Relaxed surfaces of MgTa2O6 (Pbcn)

Miller indices refer to the conventional cell with roughly a = 4.6 Å, b = 17.7 Å, c = 5.0 Å. A slab's termination, or an adsorbate's site, needn't be the most stable one. Unless it was free, the lattice is the bulk crystal's, which may come from another functional.

A (110) slab (12 Mg, 72 O and 24 Ta atoms), relaxed in r2SCAN:
108
Lattice="4.9724 0 0 0 18.7105 0 0 0 28.3906" pbc="T T F"
O 4.248 5.506 7.494
O 3.211 14.861 7.494
O 4.342 8.389 8.015
O 3.117 17.744 8.015
O 0.349 1.046 8.398
Mg 3.773 3.805 8.393
O 2.138 10.401 8.398
Mg 3.686 13.16 8.393
O 2.886 2.067 8.716
O 4.573 11.422 8.716
Ta 3.983 6.683 8.844
Ta 3.476 16.038 8.844
Ta 3.805 0.293 9.287
Ta 3.654 9.648 9.287
O 0.502 3.676 9.386
O 1.984 13.032 9.386
O 2.784 5.221 9.526
O 4.674 14.576 9.526
Ta 1.267 1.898 9.861
Ta 1.219 11.253 9.861
O 0.429 6.479 10.041
O 2.825 8.026 10
O 2.057 15.834 10.041
O 4.633 17.381 10
O 2.178 0.242 10.455
O 0.309 9.597 10.455
Ta 1.371 4.822 10.804
Ta 1.115 14.178 10.804
O 4.652 1.414 10.866
O 2.807 10.769 10.866
O 2.143 3.109 11.269
O 0.343 12.464 11.269
Mg 1.273 7.979 11.398
Mg 1.214 17.334 11.398
O 4.688 4.535 11.928
O 2.771 13.891 11.928
O 2.195 5.998 12.082
O 0.291 15.354 12.082
Mg 3.796 2.494 12.429
Mg 3.663 11.849 12.429
O 4.56 7.359 12.643
O 2.899 16.714 12.643
O 2.108 9.025 12.99
O 0.378 18.38 12.99
O 2.853 0.855 13.274
Ta 3.781 5.597 13.267
O 4.606 10.21 13.274
Ta 3.678 14.953 13.267
O 0.468 2.492 13.768
O 2.018 11.847 13.768
O 2.834 4.016 13.883
O 4.625 13.371 13.883
Ta 3.734 8.538 13.965
Ta 3.725 17.894 13.965
Ta 1.247 0.817 14.426
Ta 1.239 10.172 14.426
O 0.348 5.339 14.507
O 2.139 14.695 14.507
O 2.955 6.863 14.622
O 4.504 16.219 14.622
Ta 1.295 3.758 15.124
O 0.367 8.5 15.117
Ta 1.191 13.113 15.124
O 2.119 17.855 15.117
O 4.594 0.33 15.401
O 2.864 9.686 15.401
O 2.073 1.996 15.747
O 0.413 11.351 15.747
Mg 1.31 6.861 15.962
Mg 1.176 16.216 15.962
O 4.681 3.357 16.309
O 2.778 12.712 16.309
O 2.202 4.82 16.463
O 0.285 14.175 16.463
Mg 3.759 1.376 16.993
Mg 3.7 10.732 16.993
O 4.63 6.246 17.121
O 2.829 15.601 17.121
O 2.165 7.941 17.524
O 0.321 17.296 17.524
Ta 3.857 4.533 17.587
Ta 3.601 13.888 17.587
O 4.664 9.113 17.935
O 2.795 18.469 17.935
O 2.915 2.877 18.35
O 4.543 12.232 18.35
O 0.339 1.329 18.391
O 2.147 10.684 18.391
Ta 3.753 7.458 18.529
Ta 3.705 16.813 18.529
O 0.298 4.134 18.865
O 2.188 13.49 18.865
O 2.988 5.679 19.004
O 4.471 15.034 19.004
Ta 1.319 9.062 19.104
Ta 1.168 18.418 19.104
Ta 1.496 2.672 19.547
Ta 0.99 12.027 19.547
O 0.399 7.289 19.675
O 2.087 16.644 19.675
Mg 1.287 5.55 19.998
O 2.835 8.309 19.993
Mg 1.2 14.905 19.998
O 4.624 17.665 19.993
O 1.856 0.966 20.375
O 0.631 10.321 20.375
O 1.762 3.85 20.897
O 0.725 13.205 20.897

A (111) slab (16 Mg, 96 O and 32 Ta atoms), relaxed in r2SCAN:
144
Lattice="6.7807 0 0 3.1342 18.4461 0 0 0 28.2144" pbc="T T F"
O 0.627 3.657 7.501
O 5.451 14.178 7.702
O 7.444 6.666 7.903
O 3.362 10.04 7.924
O 5.161 2.114 8.061
O 5.561 17.142 8.115
O 7.356 9.806 8.236
O 2.189 1.646 8.543
O 3.218 12.726 8.467
Ta 6.907 2.108 8.554
Ta 8.601 11.062 8.562
Ta 7.304 5.116 8.742
O 7.492 12.673 8.731
Mg 3.619 3.042 8.791
O 5.293 5.114 8.783
Mg 5.328 12.498 8.781
O 2.614 4.9 8.986
Ta 5.478 15.407 8.992
O 3.372 15.502 9.044
O 0.199 0.157 9.228
O 5.154 7.812 9.189
O 7.509 15.478 9.196
Mg 7.28 8.12 9.303
Ta 8.904 14.075 9.264
Ta 3.925 6.188 9.523
Ta 5.271 18.371 9.513
O 2.655 7.743 9.551
Ta 3.946 9.251 9.557
Mg 8.768 17.149 9.716
O 5.223 10.744 9.81
O 4.121 0.156 10.028
O 7.01 3.142 10.055
O 2.385 10.609 10.272
O 5.398 13.89 10.36
O 7.29 5.97 10.569
O 5.255 16.814 10.682
O 4.084 3.009 10.804
O 9.074 13.671 11.063
O 7.014 9.151 11.245
O 2.046 1.141 11.303
O 4.143 5.901 11.325
Ta 3.908 1.24 11.628
O 4.246 9.068 11.555
O 9.088 16.548 11.633
Ta 5.568 10.514 11.786
O 6.901 12.011 11.839
O 5.932 1.002 11.954
Mg 0.607 2.48 11.956
Mg 2.236 11.718 12.086
O 2.07 4.268 12.235
O 4.345 11.953 12.196
Ta 5.681 13.534 12.237
Ta 7.421 5.586 12.424
Ta 4.045 4.159 12.507
O 6.07 4.2 12.452
O 7.034 14.87 12.481
O 1.986 7.147 12.645
O 4.264 14.847 12.713
Mg 5.561 16.632 12.737
Ta 9.068 14.818 12.784
O 7.044 18.063 12.821
Mg 4.09 7.39 12.915
O 6.202 7.082 12.973
Ta 7.523 8.564 13.02
Ta 8.983 17.869 13.069
O 2.064 10.027 13.217
O 3.962 2.442 13.318
O 4.139 17.955 13.451
O 6.052 9.933 13.562
O 8.991 13.175 13.703
O 0.98 2.321 14.034
O 4.042 5.377 13.963
O 8.935 16.125 14.18
O 5.873 13.069 14.251
O 0.924 5.272 14.512
O 3.863 8.513 14.652
O 5.775 0.491 14.764
O 5.953 16.005 14.897
O 7.851 8.419 14.997
Ta 0.932 0.578 15.145
Ta 2.392 9.883 15.195
O 3.713 11.364 15.241
Mg 5.825 11.057 15.299
O 2.871 0.383 15.394
Ta 0.847 3.628 15.43
Mg 4.354 1.814 15.477
O 5.651 3.599 15.502
O 7.929 11.299 15.569
O 2.881 3.576 15.734
Ta 5.87 14.287 15.707
Ta 2.494 12.86 15.79
O 3.845 14.247 15.762
Ta 4.234 4.912 15.977
O 5.57 6.493 16.018
O 7.845 14.178 15.98
Mg 7.678 6.728 16.128
Mg 9.308 15.966 16.258
O 3.983 17.444 16.26
O 3.014 6.435 16.375
Ta 4.347 7.932 16.428
O 0.827 1.898 16.581
Ta 6.007 17.206 16.586
O 5.669 9.378 16.659
O 5.772 12.545 16.889
O 7.869 17.305 16.911
O 2.901 9.295 16.969
O 0.841 4.775 17.151
O 5.831 15.437 17.41
O 4.66 1.632 17.532
O 2.625 12.476 17.645
O 4.517 4.556 17.855
O 7.53 7.837 17.943
O 2.905 15.304 18.159
O 5.794 18.29 18.186
O 4.692 7.702 18.404
Mg 1.147 1.297 18.499
Ta 4.644 0.076 18.701
Ta 5.969 9.195 18.657
O 7.26 10.703 18.663
Ta 5.99 12.258 18.691
Mg 2.635 10.326 18.912
O 2.406 2.968 19.018
Ta 1.01 4.371 18.95
O 4.76 10.634 19.025
O 9.716 18.289 18.987
O 6.543 2.944 19.17
Ta 4.437 3.039 19.222
O 7.3 13.546 19.229
Mg 4.586 5.948 19.433
O 4.622 13.332 19.431
Mg 6.296 15.404 19.423
O 2.423 5.773 19.483
Ta 2.611 13.33 19.473
O 6.696 5.72 19.748
Ta 1.314 7.384 19.652
Ta 3.008 16.339 19.661
O 7.726 16.8 19.671
O 2.559 8.64 19.979
O 4.354 1.304 20.099
O 4.754 16.332 20.153
O 6.553 8.406 20.291
O 2.471 11.78 20.311
O 4.464 4.268 20.513
O 9.288 14.79 20.713

A (101) slab (16 Mg, 96 O and 32 Ta atoms), relaxed in r2SCAN:
144
Lattice="6.7807 0 0 0 18.1337 0 0 0 29.4922" pbc="T T F"
O 6.004 12.748 7.485
O 6.057 15.82 7.568
O 3.868 8.695 8.525
Ta 5.995 14.176 8.543
O 3.847 17.242 8.452
O 3.73 11.433 8.562
O 3.933 14.215 8.623
O 1.222 11.44 8.829
O 1.251 14.29 8.778
O 1.083 8.536 8.87
Mg 5.84 11.284 8.886
Ta 5.597 17.144 8.911
Ta 2.329 9.833 8.961
Mg 2.331 16.12 8.96
O 0.887 17.566 8.988
O 1.168 2.435 9.116
Ta 2.643 12.93 9.102
O 1.113 5.39 9.192
O 5.688 0.803 9.917
Ta 0.858 0.966 10.241
O 5.644 6.731 10.176
Mg 0.999 7.085 10.241
O 5.729 9.746 10.242
O 5.926 12.94 10.187
O 5.706 15.819 10.175
O 5.744 3.931 10.283
Ta 0.996 3.999 10.286
Ta 4.451 8.239 10.274
O 3.106 3.852 10.511
O 3.152 6.747 10.553
O 2.816 0.615 10.732
Mg 4.315 2.082 10.68
O 2.897 9.694 10.726
Ta 4.409 5.223 10.798
O 2.803 12.867 10.948
O 2.766 15.792 10.959
O 0.81 2.253 11.691
O 0.728 17.543 11.786
O 1 5.182 11.897
O 0.74 8.452 11.946
O 0.626 11.375 12.008
Ta 6.193 12.95 12.089
O 0.754 14.302 12.128
Ta 2.575 17.374 12.1
Ta 6.07 9.898 12.231
Mg 6.082 16.091 12.172
O 4.757 8.425 12.272
Mg 2.743 11.154 12.298
O 4.851 11.384 12.363
Ta 2.807 14.347 12.411
O 4.77 14.316 12.364
O 4.624 17.549 12.439
O 4.649 5.277 12.618
O 4.653 2.331 12.66
O 2.657 15.89 13.53
O 2.606 0.624 13.56
O 2.708 12.886 13.626
Mg 1.113 2.036 13.736
O 2.502 6.752 13.688
O 2.572 9.696 13.723
Ta 4.552 0.756 13.816
O 2.588 3.831 13.805
Ta 1.141 5.174 13.8
Ta 1.266 8.215 13.791
Mg 4.604 7.047 13.919
O 6.588 3.801 14.029
O 6.717 6.747 14.033
Ta 4.54 3.81 14.114
O 6.564 9.654 14.078
O 6.478 0.602 14.2
O 6.373 12.863 14.187
O 6.453 15.859 14.252
O 4.486 2.275 15.241
O 4.566 5.27 15.305
O 4.462 17.531 15.292
O 4.375 8.48 15.415
Ta 6.399 14.323 15.378
O 4.222 11.387 15.459
O 4.351 14.333 15.463
Mg 6.335 11.086 15.573
Ta 2.892 9.919 15.702
Ta 3.018 12.96 15.692
O 1.571 14.302 15.687
Ta 6.387 17.378 15.677
O 1.587 8.438 15.769
O 1.657 11.382 15.804
Mg 3.046 16.097 15.756
O 1.45 5.248 15.866
O 1.553 17.51 15.933
O 1.501 2.244 15.963
O 6.286 15.803 16.833
O 6.29 12.857 16.874
O 6.315 0.585 17.054
Ta 1.351 3.787 17.082
O 6.169 3.818 17.129
O 6.088 6.75 17.129
Mg 1.416 6.98 17.194
O 6.182 9.708 17.22
Mg 4.857 2.043 17.32
Ta 4.87 8.235 17.261
Ta 1.584 0.76 17.392
O 3.405 3.832 17.365
Ta 4.746 5.183 17.404
O 3.532 6.758 17.484
O 3.418 9.682 17.547
O 3.158 12.952 17.596
O 3.43 0.591 17.706
O 3.349 15.881 17.802
O 1.392 2.342 18.534
O 1.356 5.266 18.545
Ta 6.53 12.911 18.694
O 1.262 8.439 18.766
Mg 6.624 16.052 18.812
O 1.343 17.519 18.76
O 1.007 11.387 18.939
O 1.052 14.281 18.981
Ta 6.488 9.895 19.218
Ta 3.163 14.135 19.206
O 5.195 14.202 19.209
O 5.233 2.315 19.317
O 5.013 5.194 19.305
O 5.21 8.388 19.25
Mg 3.16 11.048 19.251
O 5.295 11.403 19.316
Ta 3.3 17.167 19.251
O 5.251 17.331 19.575
O 3.046 12.743 20.3
Ta 1.515 5.204 20.39
O 2.99 15.698 20.376
O 3.272 0.567 20.505
Mg 1.828 2.014 20.533
Ta 1.83 8.301 20.531
Ta 5.342 0.99 20.581
Mg 5.099 6.85 20.607
O 3.076 9.597 20.622
O 2.907 3.843 20.714
O 2.936 6.694 20.664
O 0.225 3.919 20.87
Ta 4.944 3.958 20.949
O 0.428 6.701 20.93
O 0.312 0.891 21.04
O 0.29 9.439 20.967
O 4.882 2.313 21.925
O 4.935 5.385 22.007

A (100) slab (12 Mg, 72 O and 24 Ta atoms), relaxed in r2SCAN:
108
Lattice="4.9724 0 0 0 18.1337 0 0 0 28.6022" pbc="T T F"
O 2.907 0.484 7.16
O 0.42 17.65 7.16
O 0.6 2.467 7.374
O 3.086 15.666 7.374
O 0.848 5.361 7.587
O 3.335 12.773 7.587
Ta 1.367 0.841 8.193
Ta 3.853 17.292 8.193
Ta 1.02 3.838 8.581
Ta 3.506 14.295 8.581
Mg 1.247 6.764 8.889
Mg 3.733 11.369 8.889
O 2.19 2.367 9.34
O 4.676 15.767 9.34
O 4.733 0.56 9.402
O 2.247 17.574 9.402
O 2.193 5.182 9.681
O 2.088 8.445 9.661
O 4.574 9.689 9.661
O 4.679 12.951 9.681
O 4.563 3.799 9.832
O 4.479 6.735 9.837
O 1.993 11.398 9.837
O 2.077 14.335 9.832
Mg 3.725 1.841 10.588
Mg 1.239 16.293 10.588
Ta 3.704 8.197 10.811
Ta 1.218 9.937 10.811
Ta 3.606 5.124 10.943
Ta 1.12 13.009 10.943
O 2.865 6.778 11.849
O 0.379 11.355 11.849
O 0.341 8.452 11.881
O 2.828 9.681 11.881
O 2.822 0.605 12
O 2.763 3.817 11.972
O 0.276 14.317 11.972
O 0.336 17.529 12
O 0.398 2.331 12.111
O 0.292 5.264 12.139
O 2.779 12.87 12.139
O 2.884 15.802 12.111
Ta 1.227 0.848 13.104
Ta 3.713 17.285 13.104
Ta 1.117 3.862 13.166
Mg 1.191 7.022 13.181
Mg 3.677 11.112 13.181
Ta 3.604 14.271 13.166
O 4.565 0.61 14.197
O 1.99 2.302 14.158
O 2.092 5.256 14.174
O 4.579 12.878 14.174
O 4.476 15.832 14.158
O 2.078 17.523 14.197
O 4.579 3.811 14.428
O 4.476 6.765 14.444
O 2.078 8.456 14.406
O 4.565 9.677 14.406
O 1.99 11.369 14.444
O 2.092 14.323 14.428
Mg 3.677 2.045 15.421
Ta 3.604 5.205 15.436
Ta 1.117 12.929 15.436
Mg 1.191 16.089 15.421
Ta 3.713 8.218 15.499
Ta 1.227 9.915 15.499
O 2.779 3.803 16.463
O 2.884 6.736 16.491
O 0.398 11.398 16.491
O 0.292 14.331 16.463
O 0.276 5.25 16.63
O 0.336 8.462 16.602
O 2.822 9.671 16.602
O 2.763 12.884 16.63
O 2.828 0.615 16.721
O 0.341 17.519 16.721
O 0.379 2.289 16.753
O 2.865 15.845 16.753
Ta 1.12 3.943 17.659
Ta 3.606 14.191 17.659
Ta 1.218 0.87 17.791
Ta 3.704 17.264 17.791
Mg 1.239 7.226 18.014
Mg 3.725 10.907 18.014
O 1.993 2.332 18.765
O 2.077 5.268 18.771
O 4.563 12.866 18.771
O 4.479 15.802 18.765
O 4.574 0.622 18.941
O 4.679 3.885 18.921
O 2.193 14.249 18.921
O 2.088 17.512 18.941
O 2.247 8.507 19.2
O 4.733 9.627 19.2
O 4.676 6.7 19.262
O 2.19 11.434 19.262
Mg 3.733 2.302 19.713
Mg 1.247 15.831 19.713
Ta 3.506 5.229 20.021
Ta 1.02 12.905 20.021
Ta 3.853 8.225 20.41
Ta 1.367 9.908 20.41
O 3.335 3.706 21.016
O 0.848 14.427 21.016
O 3.086 6.599 21.229
O 0.6 11.534 21.229
O 0.42 8.583 21.442
O 2.907 9.551 21.442
